Relaxed point defects in Rb4SBr2 (I41/amd)

Each is one defect in a periodic cell, named by the atoms that it adds and removes. Nearby atoms may have rearranged, and its site needn't be the most stable one. Unless it was free, the lattice is the bulk crystal's, which may come from another functional.

Ba in place of one Rb atom (BaBr16Rb31S8, charge +1), loosely relaxed in r2SCAN+rVV10:
56
Lattice="0 10.4311 -10.1623 10.4311 0 -10.1623 -10.4311 0 -10.1623" pbc="T T T"
Br -0.002 5.204 -25.38
Rb -5.201 9.743 -23.677
Rb 5.199 9.749 -23.677
Br -2.572 7.797 -22.861
Br 2.581 7.793 -22.859
Rb 0.005 9.785 -22.085
Rb 0.004 5.825 -21.997
S 0.003 2.431 -21.318
Br -5.18 5.209 -20.32
Br 5.19 5.211 -20.32
Rb -7.127 7.817 -19.49
Rb -3.251 7.841 -19.519
Rb 3.257 7.841 -19.515
Rb 7.131 7.823 -19.491
S 0.003 7.838 -19.076
Ba 0.01 0.683 -18.638
Rb 0 4.642 -18.534
Br -2.56 2.476 -17.791
Br 2.569 2.49 -17.793
Rb -5.146 4.538 -16.979
Rb 5.158 4.541 -16.98
S -5.212 7.801 -16.521
S 5.215 7.804 -16.518
Rb -1.954 7.84 -16.06
Rb 1.953 7.833 -16.058
Rb -8.455 7.818 -16.019
Rb 8.461 7.829 -16.021
Br 0.011 0.054 -15.348
Br -0.008 5.211 -15.251
Rb -8.44 2.604 -14.49
Rb 8.441 2.603 -14.487
Rb -1.956 2.604 -14.396
Rb 1.96 2.619 -14.4
S -5.22 2.589 -13.997
S 5.222 2.594 -13.996
Rb -5.234 5.859 -13.527
Rb 5.243 5.862 -13.524
Br -2.626 7.778 -12.691
Br 2.626 7.768 -12.69
Rb 0.003 9.689 -12.046
Rb -0.003 5.847 -11.944
S 0.001 2.628 -11.44
Rb -7.116 2.598 -11.03
Rb -3.262 2.616 -10.984
Rb 3.265 2.621 -10.987
Rb 7.123 2.596 -11.027
Br -5.211 0.005 -10.162
Br 5.212 0.009 -10.161
S 0.002 8.099 -8.882
Rb 0.004 0.683 -8.48
Rb 0 4.655 -8.464
Br -2.592 2.678 -7.647
Br 2.597 2.685 -7.649
Rb -5.158 0.636 -6.806
Rb 5.158 0.637 -6.806
Br 0.002 0.04 -5.132
